Relaxed structures from a DFT study of the solute Si on the (0001) surface of Ru (P63/mmc); unreconstructed, on the vicinal (01-19) surface with terraces 10.5 Å wide on average, between A and B steps in turn, one Si per 8.1 Å of step

They can include metastable forms, forms that only their symmetry keeps from distorting, and reference structures, such as a clean host or a free molecule. Many lattices were held, and may come from another functional.

A slab (137 Ru and 1 Si atoms), relaxed in PBEsol with the first 69 atoms held:
138
Lattice="8.0601 0 0 4.0301 21.3647 0 0 0 24.2" pbc="T T F"
Ru 2.687 12.112 5.488
Ru 5.373 12.112 5.488
Ru 8.06 12.112 5.488
Ru 1.343 1.81 5.565
Ru 4.03 1.81 5.565
Ru 6.717 1.81 5.565
Ru 4.03 14.392 5.949
Ru 6.717 14.392 5.949
Ru 9.403 14.392 5.949
Ru 2.687 4.09 6.026
Ru 5.373 4.09 6.026
Ru 8.06 4.09 6.026
Ru 5.373 16.673 6.41
Ru 8.06 16.673 6.41
Ru 10.747 16.673 6.41
Ru 1.343 6.371 6.487
Ru 4.03 6.371 6.487
Ru 6.717 6.371 6.487
Ru 2.687 8.651 6.949
Ru 5.373 8.651 6.949
Ru 8.06 8.651 6.949
Ru 4.03 18.954 6.872
Ru 6.717 18.954 6.872
Ru 9.403 18.954 6.872
Ru 5.373 21.234 7.333
Ru 8.06 21.234 7.333
Ru 10.747 21.234 7.333
Ru 4.03 10.932 7.41
Ru 6.717 10.932 7.41
Ru 9.403 10.932 7.41
Ru 2.687 2.15 7.794
Ru 5.373 2.15 7.794
Ru 8.06 2.15 7.794
Ru 2.687 13.213 7.871
Ru 5.373 13.213 7.871
Ru 8.06 13.213 7.871
Ru 1.343 4.431 8.255
Ru 4.03 4.431 8.255
Ru 6.717 4.431 8.255
Ru 4.03 15.493 8.332
Ru 6.717 15.493 8.332
Ru 9.403 15.493 8.332
Ru 2.687 6.711 8.717
Ru 5.373 6.711 8.717
Ru 8.06 6.711 8.717
Ru 5.373 17.774 8.793
Ru 8.06 17.774 8.793
Ru 10.747 17.774 8.793
Ru 4.03 8.992 9.178
Ru 6.717 8.992 9.178
Ru 9.403 8.992 9.178
Ru 4.03 20.054 9.255
Ru 6.717 20.054 9.255
Ru 9.403 20.054 9.255
Ru 2.687 11.272 9.639
Ru 5.373 11.272 9.639
Ru 8.06 11.272 9.639
Ru 1.343 0.97 9.716
Ru 4.03 0.97 9.716
Ru 6.717 0.97 9.716
Ru 4.03 13.553 10.1
Ru 6.717 13.553 10.1
Ru 9.403 13.553 10.1
Ru 2.687 3.251 10.177
Ru 5.373 3.251 10.177
Ru 8.06 3.251 10.177
Ru 5.373 15.834 10.562
Ru 8.06 15.834 10.562
Ru 10.747 15.834 10.562
Ru 1.343 5.526 10.645
Ru 4.037 5.531 10.622
Ru 6.709 5.531 10.622
Ru 4.03 18.12 11.007
Ru 6.717 18.12 11.007
Ru 9.403 18.125 11.008
Ru 2.686 7.829 11.084
Ru 5.373 7.819 11.102
Ru 8.061 7.829 11.084
Ru 5.373 20.415 11.495
Ru 8.06 20.419 11.501
Ru 10.747 20.419 11.501
Ru 4.032 10.111 11.56
Ru 6.715 10.111 11.56
Ru 9.403 10.11 11.558
Ru 2.685 1.313 11.978
Ru 5.373 1.309 11.972
Ru 8.062 1.313 11.978
Ru 2.687 12.379 12.038
Ru 5.373 12.378 12.038
Ru 8.06 12.379 12.038
Ru 1.343 3.59 12.384
Ru 4.029 3.585 12.431
Ru 6.718 3.585 12.431
Ru 4.03 14.653 12.513
Ru 6.717 14.653 12.513
Ru 9.403 14.651 12.513
Ru 2.694 5.874 12.826
Ru 8.052 5.874 12.826
Ru 5.373 5.854 12.89
Ru 5.373 16.927 12.939
Ru 8.06 16.928 12.942
Ru 10.747 16.928 12.942
Ru 4.023 8.138 13.327
Ru 6.724 8.138 13.327
Ru 9.403 8.136 13.323
Ru 4.03 19.21 13.392
Ru 6.717 19.21 13.392
Ru 9.403 19.207 13.391
Ru 2.683 10.463 13.828
Ru 5.373 10.458 13.828
Ru 8.064 10.463 13.828
Ru 1.343 0.165 13.888
Ru 4.016 0.187 13.895
Ru 6.731 0.187 13.895
Ru 4.029 12.736 14.206
Ru 6.717 12.736 14.206
Ru 9.403 12.739 14.204
Ru 2.7 2.402 14.283
Ru 5.373 2.426 14.289
Ru 8.046 2.402 14.283
Ru 5.373 14.997 14.647
Ru 8.059 14.995 14.649
Ru 10.748 14.995 14.649
Si 1.343 4.704 14.695
Ru 4.086 4.693 14.737
Ru 6.661 4.693 14.737
Ru 4.03 17.31 15.096
Ru 6.717 17.31 15.096
Ru 9.403 17.31 15.098
Ru 2.692 7 15.171
Ru 5.373 7.005 15.16
Ru 8.055 7 15.171
Ru 5.373 19.472 15.494
Ru 8.062 19.47 15.491
Ru 10.745 19.47 15.491
Ru 9.403 9.147 15.589
Ru 4.023 9.151 15.581
Ru 6.724 9.151 15.581

A slab (137 Ru and 1 Si atoms), relaxed in PBEsol with the first 69 atoms held:
138
Lattice="8.0601 0 0 4.0301 21.3647 0 0 0 24.2" pbc="T T F"
Ru 2.687 12.112 5.488
Ru 5.373 12.112 5.488
Ru 8.06 12.112 5.488
Ru 1.343 1.81 5.565
Ru 4.03 1.81 5.565
Ru 6.717 1.81 5.565
Ru 4.03 14.392 5.949
Ru 6.717 14.392 5.949
Ru 9.403 14.392 5.949
Ru 2.687 4.09 6.026
Ru 5.373 4.09 6.026
Ru 8.06 4.09 6.026
Ru 5.373 16.673 6.41
Ru 8.06 16.673 6.41
Ru 10.747 16.673 6.41
Ru 1.343 6.371 6.487
Ru 4.03 6.371 6.487
Ru 6.717 6.371 6.487
Ru 2.687 8.651 6.949
Ru 5.373 8.651 6.949
Ru 8.06 8.651 6.949
Ru 4.03 18.954 6.872
Ru 6.717 18.954 6.872
Ru 9.403 18.954 6.872
Ru 5.373 21.234 7.333
Ru 8.06 21.234 7.333
Ru 10.747 21.234 7.333
Ru 4.03 10.932 7.41
Ru 6.717 10.932 7.41
Ru 9.403 10.932 7.41
Ru 2.687 2.15 7.794
Ru 5.373 2.15 7.794
Ru 8.06 2.15 7.794
Ru 2.687 13.213 7.871
Ru 5.373 13.213 7.871
Ru 8.06 13.213 7.871
Ru 1.343 4.431 8.255
Ru 4.03 4.431 8.255
Ru 6.717 4.431 8.255
Ru 4.03 15.493 8.332
Ru 6.717 15.493 8.332
Ru 9.403 15.493 8.332
Ru 2.687 6.711 8.717
Ru 5.373 6.711 8.717
Ru 8.06 6.711 8.717
Ru 5.373 17.774 8.793
Ru 8.06 17.774 8.793
Ru 10.747 17.774 8.793
Ru 4.03 8.992 9.178
Ru 6.717 8.992 9.178
Ru 9.403 8.992 9.178
Ru 4.03 20.054 9.255
Ru 6.717 20.054 9.255
Ru 9.403 20.054 9.255
Ru 2.687 11.272 9.639
Ru 5.373 11.272 9.639
Ru 8.06 11.272 9.639
Ru 1.343 0.97 9.716
Ru 4.03 0.97 9.716
Ru 6.717 0.97 9.716
Ru 4.03 13.553 10.1
Ru 6.717 13.553 10.1
Ru 9.403 13.553 10.1
Ru 2.687 3.251 10.177
Ru 5.373 3.251 10.177
Ru 8.06 3.251 10.177
Ru 5.373 15.834 10.562
Ru 8.06 15.834 10.562
Ru 10.747 15.834 10.562
Ru 1.342 5.527 10.636
Ru 4.031 5.527 10.636
Ru 6.717 5.532 10.64
Ru 4.03 18.12 11.009
Ru 6.717 18.12 11.011
Ru 9.404 18.12 11.009
Ru 2.687 7.82 11.077
Ru 5.38 7.819 11.086
Ru 8.053 7.819 11.086
Ru 5.375 20.415 11.495
Ru 8.059 20.415 11.495
Ru 10.747 20.413 11.494
Ru 4.022 10.111 11.568
Ru 6.717 10.114 11.556
Ru 9.412 10.111 11.568
Ru 2.687 1.313 11.967
Ru 5.373 1.312 11.968
Ru 8.061 1.312 11.968
Ru 2.687 12.381 12.012
Ru 5.371 12.379 12.035
Ru 8.063 12.379 12.035
Ru 1.34 3.585 12.425
Ru 4.033 3.585 12.425
Ru 6.717 3.585 12.43
Ru 4.029 14.647 12.516
Ru 6.717 14.648 12.509
Ru 9.404 14.647 12.516
Ru 2.687 5.858 12.87
Ru 5.368 5.878 12.886
Ru 8.065 5.878 12.886
Ru 5.373 16.924 12.943
Ru 8.06 16.924 12.943
Ru 10.747 16.927 12.943
Ru 4.033 8.11 13.294
Ru 6.717 8.141 13.324
Ru 9.401 8.11 13.294
Ru 4.031 19.209 13.394
Ru 6.717 19.209 13.397
Ru 9.402 19.209 13.394
Si 2.687 10.523 13.83
Ru 5.42 10.475 13.829
Ru 8.014 10.475 13.829
Ru 1.344 0.162 13.882
Ru 4.029 0.162 13.882
Ru 6.717 0.156 13.882
Ru 4.049 12.748 14.221
Ru 6.717 12.739 14.217
Ru 9.385 12.748 14.221
Ru 2.687 2.428 14.269
Ru 5.377 2.424 14.272
Ru 8.057 2.424 14.272
Ru 5.362 14.974 14.643
Ru 8.072 14.974 14.643
Ru 1.343 4.696 14.728
Ru 4.031 4.696 14.728
Ru 6.717 4.695 14.722
Ru 10.747 14.997 14.65
Ru 2.687 6.978 15.143
Ru 4.036 17.305 15.097
Ru 6.717 17.311 15.096
Ru 9.397 17.305 15.097
Ru 5.35 7.015 15.171
Ru 8.084 7.015 15.171
Ru 3.999 9.211 15.522
Ru 9.434 9.211 15.522
Ru 5.373 19.458 15.499
Ru 8.061 19.458 15.499
Ru 10.747 19.463 15.496
Ru 6.717 9.173 15.598

A slab (137 Ru and 1 Si atoms), relaxed in PBEsol with the first 69 atoms held:
138
Lattice="8.0601 0 0 4.0301 21.3647 0 0 0 24.2" pbc="T T F"
Ru 2.687 12.112 5.488
Ru 5.373 12.112 5.488
Ru 8.06 12.112 5.488
Ru 1.343 1.81 5.565
Ru 4.03 1.81 5.565
Ru 6.717 1.81 5.565
Ru 4.03 14.392 5.949
Ru 6.717 14.392 5.949
Ru 9.403 14.392 5.949
Ru 2.687 4.09 6.026
Ru 5.373 4.09 6.026
Ru 8.06 4.09 6.026
Ru 5.373 16.673 6.41
Ru 8.06 16.673 6.41
Ru 10.747 16.673 6.41
Ru 1.343 6.371 6.487
Ru 4.03 6.371 6.487
Ru 6.717 6.371 6.487
Ru 2.687 8.651 6.949
Ru 5.373 8.651 6.949
Ru 8.06 8.651 6.949
Ru 4.03 18.954 6.872
Ru 6.717 18.954 6.872
Ru 9.403 18.954 6.872
Ru 5.373 21.234 7.333
Ru 8.06 21.234 7.333
Ru 10.747 21.234 7.333
Ru 4.03 10.932 7.41
Ru 6.717 10.932 7.41
Ru 9.403 10.932 7.41
Ru 2.687 2.15 7.794
Ru 5.373 2.15 7.794
Ru 8.06 2.15 7.794
Ru 2.687 13.213 7.871
Ru 5.373 13.213 7.871
Ru 8.06 13.213 7.871
Ru 1.343 4.431 8.255
Ru 4.03 4.431 8.255
Ru 6.717 4.431 8.255
Ru 4.03 15.493 8.332
Ru 6.717 15.493 8.332
Ru 9.403 15.493 8.332
Ru 2.687 6.711 8.717
Ru 5.373 6.711 8.717
Ru 8.06 6.711 8.717
Ru 5.373 17.774 8.793
Ru 8.06 17.774 8.793
Ru 10.747 17.774 8.793
Ru 4.03 8.992 9.178
Ru 6.717 8.992 9.178
Ru 9.403 8.992 9.178
Ru 4.03 20.054 9.255
Ru 6.717 20.054 9.255
Ru 9.403 20.054 9.255
Ru 2.687 11.272 9.639
Ru 5.373 11.272 9.639
Ru 8.06 11.272 9.639
Ru 1.343 0.97 9.716
Ru 4.03 0.97 9.716
Ru 6.717 0.97 9.716
Ru 4.03 13.553 10.1
Ru 6.717 13.553 10.1
Ru 9.403 13.553 10.1
Ru 2.687 3.251 10.177
Ru 5.373 3.251 10.177
Ru 8.06 3.251 10.177
Ru 5.373 15.834 10.562
Ru 8.06 15.834 10.562
Ru 10.747 15.834 10.562
Ru 1.343 5.531 10.637
Ru 4.028 5.528 10.636
Ru 6.718 5.528 10.636
Ru 4.03 18.12 11.007
Ru 6.717 18.12 11.007
Ru 9.403 18.121 11.009
Ru 2.699 7.818 11.078
Ru 5.373 7.83 11.103
Ru 8.048 7.818 11.078
Ru 5.373 20.415 11.496
Ru 8.059 20.412 11.496
Ru 10.748 20.412 11.496
Ru 4.034 10.115 11.562
Ru 6.713 10.115 11.562
Ru 9.403 10.116 11.567
Ru 2.684 1.312 11.965
Ru 5.373 1.314 11.963
Ru 8.063 1.312 11.965
Ru 2.684 12.388 12.036
Ru 8.063 12.388 12.036
Ru 5.373 12.373 12.051
Ru 1.343 3.586 12.428
Ru 4.033 3.585 12.431
Ru 6.714 3.585 12.431
Ru 9.403 14.648 12.512
Ru 4.035 14.657 12.51
Ru 6.712 14.657 12.51
Ru 2.689 5.872 12.88
Ru 5.373 5.873 12.877
Ru 8.058 5.872 12.88
Ru 5.373 16.929 12.94
Ru 8.061 16.931 12.942
Ru 10.746 16.931 12.942
Ru 9.403 8.131 13.25
Ru 4.021 8.144 13.325
Ru 6.726 8.144 13.325
Ru 4.03 19.211 13.395
Ru 6.717 19.211 13.395
Ru 9.403 19.208 13.394
Ru 2.679 10.474 13.805
Ru 5.373 10.461 13.847
Ru 8.068 10.474 13.805
Ru 1.343 0.158 13.879
Ru 4.026 0.173 13.884
Ru 6.721 0.173 13.884
Ru 4.031 12.748 14.207
Ru 6.716 12.748 14.207
Ru 9.403 12.744 14.197
Ru 2.7 2.42 14.273
Ru 5.373 2.4 14.271
Ru 8.047 2.42 14.273
Ru 5.373 14.996 14.648
Ru 8.057 15.002 14.648
Ru 10.75 15.002 14.648
Ru 1.343 4.707 14.724
Ru 4.02 4.721 14.726
Ru 6.727 4.721 14.726
Ru 4.028 17.309 15.097
Ru 6.719 17.309 15.097
Ru 9.403 17.308 15.099
Ru 2.708 6.935 15.17
Ru 8.039 6.935 15.17
Ru 5.373 7.024 15.178
Si 9.403 9.11 15.505
Ru 5.373 19.468 15.497
Ru 8.061 19.468 15.494
Ru 10.746 19.468 15.494
Ru 4.044 9.18 15.598
Ru 6.703 9.18 15.598

A slab (138 Ru and 1 Si atoms), relaxed in PBEsol with the first 69 atoms held:
139
Lattice="8.0601 0 0 4.0301 21.3647 0 0 0 24.2" pbc="T T F"
Ru 2.687 12.112 5.488
Ru 5.373 12.112 5.488
Ru 8.06 12.112 5.488
Ru 1.343 1.81 5.565
Ru 4.03 1.81 5.565
Ru 6.717 1.81 5.565
Ru 4.03 14.392 5.949
Ru 6.717 14.392 5.949
Ru 9.403 14.392 5.949
Ru 2.687 4.09 6.026
Ru 5.373 4.09 6.026
Ru 8.06 4.09 6.026
Ru 5.373 16.673 6.41
Ru 8.06 16.673 6.41
Ru 10.747 16.673 6.41
Ru 1.343 6.371 6.487
Ru 4.03 6.371 6.487
Ru 6.717 6.371 6.487
Ru 2.687 8.651 6.949
Ru 5.373 8.651 6.949
Ru 8.06 8.651 6.949
Ru 4.03 18.954 6.872
Ru 6.717 18.954 6.872
Ru 9.403 18.954 6.872
Ru 5.373 21.234 7.333
Ru 8.06 21.234 7.333
Ru 10.747 21.234 7.333
Ru 4.03 10.932 7.41
Ru 6.717 10.932 7.41
Ru 9.403 10.932 7.41
Ru 2.687 2.15 7.794
Ru 5.373 2.15 7.794
Ru 8.06 2.15 7.794
Ru 2.687 13.213 7.871
Ru 5.373 13.213 7.871
Ru 8.06 13.213 7.871
Ru 1.343 4.431 8.255
Ru 4.03 4.431 8.255
Ru 6.717 4.431 8.255
Ru 4.03 15.493 8.332
Ru 6.717 15.493 8.332
Ru 9.403 15.493 8.332
Ru 2.687 6.711 8.717
Ru 5.373 6.711 8.717
Ru 8.06 6.711 8.717
Ru 5.373 17.774 8.793
Ru 8.06 17.774 8.793
Ru 10.747 17.774 8.793
Ru 4.03 8.992 9.178
Ru 6.717 8.992 9.178
Ru 9.403 8.992 9.178
Ru 4.03 20.054 9.255
Ru 6.717 20.054 9.255
Ru 9.403 20.054 9.255
Ru 2.687 11.272 9.639
Ru 5.373 11.272 9.639
Ru 8.06 11.272 9.639
Ru 1.343 0.97 9.716
Ru 4.03 0.97 9.716
Ru 6.717 0.97 9.716
Ru 4.03 13.553 10.1
Ru 6.717 13.553 10.1
Ru 9.403 13.553 10.1
Ru 2.687 3.251 10.177
Ru 5.373 3.251 10.177
Ru 8.06 3.251 10.177
Ru 5.373 15.834 10.562
Ru 8.06 15.834 10.562
Ru 10.747 15.834 10.562
Ru 1.343 5.532 10.639
Ru 4.03 5.53 10.637
Ru 6.717 5.532 10.639
Ru 4.03 18.12 11.007
Ru 6.717 18.122 11.01
Ru 9.404 18.122 11.01
Ru 2.685 7.816 11.094
Ru 5.375 7.816 11.094
Ru 8.06 7.821 11.091
Ru 6.691 10.104 11.539
Ru 9.429 10.104 11.539
Ru 5.373 20.415 11.496
Ru 8.06 20.417 11.495
Ru 10.747 20.415 11.496
Ru 4.03 10.113 11.564
Ru 2.685 1.314 11.966
Ru 5.375 1.314 11.966
Ru 8.06 1.313 11.965
Ru 8.06 12.393 12.043
Ru 2.688 12.378 12.052
Ru 5.372 12.378 12.052
Ru 1.34 3.589 12.429
Ru 4.03 3.59 12.427
Ru 6.72 3.589 12.429
Ru 4.03 14.653 12.511
Ru 6.722 14.654 12.515
Ru 9.398 14.654 12.515
Ru 2.687 5.859 12.88
Ru 5.373 5.859 12.88
Ru 8.06 5.878 12.89
Ru 5.37 16.931 12.945
Ru 8.06 16.928 12.948
Ru 10.75 16.931 12.945
Ru 4.03 8.132 13.324
Ru 6.71 8.152 13.327
Ru 9.41 8.152 13.327
Ru 4.03 19.213 13.396
Ru 6.721 19.214 13.398
Ru 9.399 19.214 13.398
Ru 8.06 10.391 13.686
Ru 2.701 10.461 13.804
Ru 5.36 10.461 13.804
Ru 1.342 0.164 13.883
Ru 4.03 0.166 13.88
Ru 6.718 0.164 13.883
Ru 4.03 12.755 14.215
Ru 2.686 2.431 14.272
Ru 5.375 2.431 14.272
Ru 8.06 2.428 14.273
Ru 6.672 12.744 14.276
Ru 9.448 12.744 14.276
Ru 1.341 4.696 14.73
Ru 4.03 4.698 14.731
Ru 6.719 4.696 14.73
Ru 5.375 14.995 14.651
Ru 8.06 15.03 14.661
Ru 10.745 14.995 14.651
Ru 4.03 17.323 15.101
Ru 6.716 17.31 15.099
Ru 9.404 17.31 15.099
Ru 2.688 7.005 15.168
Ru 5.372 7.005 15.168
Ru 8.06 7.044 15.179
Ru 5.375 19.473 15.498
Ru 8.06 19.466 15.502
Ru 10.745 19.473 15.498
Ru 4.03 9.17 15.577
Ru 6.711 9.214 15.613
Ru 9.409 9.214 15.613
Si 8.06 11.381 15.833

A slab (137 Ru and 1 Si atoms), relaxed in PBEsol with the first 69 atoms held:
138
Lattice="8.0601 0 0 4.0301 21.3647 0 0 0 24.2" pbc="T T F"
Ru 2.687 12.112 5.488
Ru 5.373 12.112 5.488
Ru 8.06 12.112 5.488
Ru 1.343 1.81 5.565
Ru 4.03 1.81 5.565
Ru 6.717 1.81 5.565
Ru 4.03 14.392 5.949
Ru 6.717 14.392 5.949
Ru 9.403 14.392 5.949
Ru 2.687 4.09 6.026
Ru 5.373 4.09 6.026
Ru 8.06 4.09 6.026
Ru 5.373 16.673 6.41
Ru 8.06 16.673 6.41
Ru 10.747 16.673 6.41
Ru 1.343 6.371 6.487
Ru 4.03 6.371 6.487
Ru 6.717 6.371 6.487
Ru 2.687 8.651 6.949
Ru 5.373 8.651 6.949
Ru 8.06 8.651 6.949
Ru 4.03 18.954 6.872
Ru 6.717 18.954 6.872
Ru 9.403 18.954 6.872
Ru 5.373 21.234 7.333
Ru 8.06 21.234 7.333
Ru 10.747 21.234 7.333
Ru 4.03 10.932 7.41
Ru 6.717 10.932 7.41
Ru 9.403 10.932 7.41
Ru 2.687 2.15 7.794
Ru 5.373 2.15 7.794
Ru 8.06 2.15 7.794
Ru 2.687 13.213 7.871
Ru 5.373 13.213 7.871
Ru 8.06 13.213 7.871
Ru 1.343 4.431 8.255
Ru 4.03 4.431 8.255
Ru 6.717 4.431 8.255
Ru 4.03 15.493 8.332
Ru 6.717 15.493 8.332
Ru 9.403 15.493 8.332
Ru 2.687 6.711 8.717
Ru 5.373 6.711 8.717
Ru 8.06 6.711 8.717
Ru 5.373 17.774 8.793
Ru 8.06 17.774 8.793
Ru 10.747 17.774 8.793
Ru 4.03 8.992 9.178
Ru 6.717 8.992 9.178
Ru 9.403 8.992 9.178
Ru 4.03 20.054 9.255
Ru 6.717 20.054 9.255
Ru 9.403 20.054 9.255
Ru 2.687 11.272 9.639
Ru 5.373 11.272 9.639
Ru 8.06 11.272 9.639
Ru 1.343 0.97 9.716
Ru 4.03 0.97 9.716
Ru 6.717 0.97 9.716
Ru 4.03 13.553 10.1
Ru 6.717 13.553 10.1
Ru 9.403 13.553 10.1
Ru 2.687 3.251 10.177
Ru 5.373 3.251 10.177
Ru 8.06 3.251 10.177
Ru 5.373 15.834 10.562
Ru 8.06 15.834 10.562
Ru 10.747 15.834 10.562
Ru 1.343 5.526 10.638
Ru 4.031 5.529 10.639
Ru 6.716 5.529 10.639
Ru 4.03 18.118 11.006
Ru 6.717 18.118 11.006
Ru 9.403 18.115 11.01
Ru 2.686 7.82 11.093
Ru 5.373 7.82 11.094
Ru 8.061 7.82 11.093
Ru 5.373 20.415 11.484
Ru 8.058 20.414 11.495
Ru 10.749 20.414 11.495
Ru 4.029 10.114 11.56
Ru 6.718 10.114 11.56
Ru 9.403 10.116 11.558
Ru 2.687 1.306 11.932
Ru 8.06 1.306 11.932
Ru 5.373 1.301 11.971
Ru 2.686 12.381 12.037
Ru 5.373 12.381 12.034
Ru 8.061 12.381 12.037
Ru 1.343 3.585 12.432
Ru 4.026 3.58 12.427
Ru 6.721 3.58 12.427
Ru 4.033 14.654 12.514
Ru 6.714 14.654 12.514
Ru 9.403 14.656 12.518
Ru 2.684 5.86 12.876
Ru 5.373 5.863 12.879
Ru 8.063 5.86 12.876
Ru 5.373 16.93 12.944
Ru 8.055 16.937 12.945
Ru 10.752 16.937 12.945
Ru 4.033 8.137 13.32
Ru 6.714 8.137 13.32
Ru 9.403 8.139 13.323
Ru 4.016 19.213 13.394
Ru 6.73 19.213 13.394
Ru 9.403 19.209 13.395
Ru 2.685 10.465 13.825
Ru 5.373 10.464 13.822
Ru 8.062 10.465 13.825
Si 1.343 0.149 13.894
Ru 4.039 0.152 13.898
Ru 6.708 0.152 13.898
Ru 4.03 12.742 14.206
Ru 6.716 12.742 14.206
Ru 9.403 12.739 14.206
Ru 2.702 2.443 14.284
Ru 5.373 2.421 14.268
Ru 8.045 2.443 14.284
Ru 5.373 14.981 14.647
Ru 8.057 15.002 14.647
Ru 10.75 15.002 14.647
Ru 1.343 4.68 14.735
Ru 4.014 4.66 14.719
Ru 6.733 4.66 14.719
Ru 4.034 17.326 15.1
Ru 6.713 17.326 15.1
Ru 9.403 17.307 15.105
Ru 2.693 7.008 15.161
Ru 5.373 7.017 15.163
Ru 8.054 7.008 15.161
Ru 8.074 19.439 15.508
Ru 10.732 19.439 15.508
Ru 5.373 19.524 15.493
Ru 4.028 9.163 15.582
Ru 6.719 9.163 15.582
Ru 9.403 9.165 15.584

A slab (137 Ru and 1 Si atoms), relaxed in PBEsol with the first 69 atoms held:
138
Lattice="8.0601 0 0 4.0301 21.3647 0 0 0 24.2" pbc="T T F"
Ru 2.687 12.112 5.488
Ru 5.373 12.112 5.488
Ru 8.06 12.112 5.488
Ru 1.343 1.81 5.565
Ru 4.03 1.81 5.565
Ru 6.717 1.81 5.565
Ru 4.03 14.392 5.949
Ru 6.717 14.392 5.949
Ru 9.403 14.392 5.949
Ru 2.687 4.09 6.026
Ru 5.373 4.09 6.026
Ru 8.06 4.09 6.026
Ru 5.373 16.673 6.41
Ru 8.06 16.673 6.41
Ru 10.747 16.673 6.41
Ru 1.343 6.371 6.487
Ru 4.03 6.371 6.487
Ru 6.717 6.371 6.487
Ru 2.687 8.651 6.949
Ru 5.373 8.651 6.949
Ru 8.06 8.651 6.949
Ru 4.03 18.954 6.872
Ru 6.717 18.954 6.872
Ru 9.403 18.954 6.872
Ru 5.373 21.234 7.333
Ru 8.06 21.234 7.333
Ru 10.747 21.234 7.333
Ru 4.03 10.932 7.41
Ru 6.717 10.932 7.41
Ru 9.403 10.932 7.41
Ru 2.687 2.15 7.794
Ru 5.373 2.15 7.794
Ru 8.06 2.15 7.794
Ru 2.687 13.213 7.871
Ru 5.373 13.213 7.871
Ru 8.06 13.213 7.871
Ru 1.343 4.431 8.255
Ru 4.03 4.431 8.255
Ru 6.717 4.431 8.255
Ru 4.03 15.493 8.332
Ru 6.717 15.493 8.332
Ru 9.403 15.493 8.332
Ru 2.687 6.711 8.717
Ru 5.373 6.711 8.717
Ru 8.06 6.711 8.717
Ru 5.373 17.774 8.793
Ru 8.06 17.774 8.793
Ru 10.747 17.774 8.793
Ru 4.03 8.992 9.178
Ru 6.717 8.992 9.178
Ru 9.403 8.992 9.178
Ru 4.03 20.054 9.255
Ru 6.717 20.054 9.255
Ru 9.403 20.054 9.255
Ru 2.687 11.272 9.639
Ru 5.373 11.272 9.639
Ru 8.06 11.272 9.639
Ru 1.343 0.97 9.716
Ru 4.03 0.97 9.716
Ru 6.717 0.97 9.716
Ru 4.03 13.553 10.1
Ru 6.717 13.553 10.1
Ru 9.403 13.553 10.1
Ru 2.687 3.251 10.177
Ru 5.373 3.251 10.177
Ru 8.06 3.251 10.177
Ru 5.373 15.834 10.562
Ru 8.06 15.834 10.562
Ru 10.747 15.834 10.562
Ru 1.343 5.533 10.637
Ru 4.03 5.533 10.637
Ru 6.717 5.53 10.639
Ru 4.026 18.113 10.998
Ru 6.717 18.119 11.018
Ru 9.408 18.113 10.998
Ru 2.687 7.82 11.094
Ru 5.373 7.823 11.092
Ru 8.061 7.823 11.092
Ru 5.382 20.419 11.481
Ru 8.052 20.419 11.481
Ru 10.747 20.413 11.506
Ru 4.029 10.114 11.558
Ru 6.717 10.114 11.557
Ru 9.405 10.114 11.558
Ru 2.687 1.312 11.967
Ru 5.372 1.312 11.977
Ru 8.061 1.312 11.977
Ru 2.687 12.378 12.039
Ru 5.373 12.38 12.037
Ru 8.06 12.38 12.037
Ru 1.34 3.589 12.425
Ru 4.033 3.589 12.425
Ru 6.717 3.583 12.429
Ru 4.032 14.652 12.511
Ru 6.717 14.652 12.511
Ru 9.401 14.652 12.511
Ru 2.687 5.863 12.877
Ru 5.373 5.867 12.876
Ru 8.06 5.867 12.876
Ru 10.747 16.924 12.949
Ru 5.372 16.923 12.953
Ru 8.062 16.923 12.953
Ru 4.031 8.14 13.321
Ru 6.717 8.14 13.319
Ru 9.402 8.14 13.321
Ru 4.033 19.213 13.354
Ru 6.717 19.235 13.399
Ru 9.4 19.213 13.354
Ru 2.687 10.461 13.818
Ru 5.369 10.47 13.825
Ru 8.065 10.47 13.825
Ru 1.352 0.167 13.861
Ru 4.021 0.167 13.861
Ru 6.717 0.156 13.89
Ru 4.035 12.735 14.203
Ru 6.717 12.709 14.202
Ru 9.398 12.735 14.203
Ru 2.687 2.435 14.271
Ru 5.372 2.437 14.278
Ru 8.062 2.437 14.278
Ru 5.36 15.01 14.648
Ru 8.073 15.01 14.648
Ru 1.342 4.694 14.726
Ru 4.031 4.694 14.726
Ru 6.717 4.692 14.73
Ru 10.747 15.002 14.661
Ru 4.068 17.232 15.097
Ru 9.365 17.232 15.097
Ru 6.717 17.358 15.104
Ru 2.687 7.012 15.163
Ru 5.373 7.015 15.163
Ru 8.06 7.015 15.163
Si 10.747 19.368 15.44
Ru 5.361 19.48 15.508
Ru 8.073 19.48 15.508
Ru 4.031 9.17 15.583
Ru 6.717 9.172 15.582
Ru 9.402 9.17 15.583
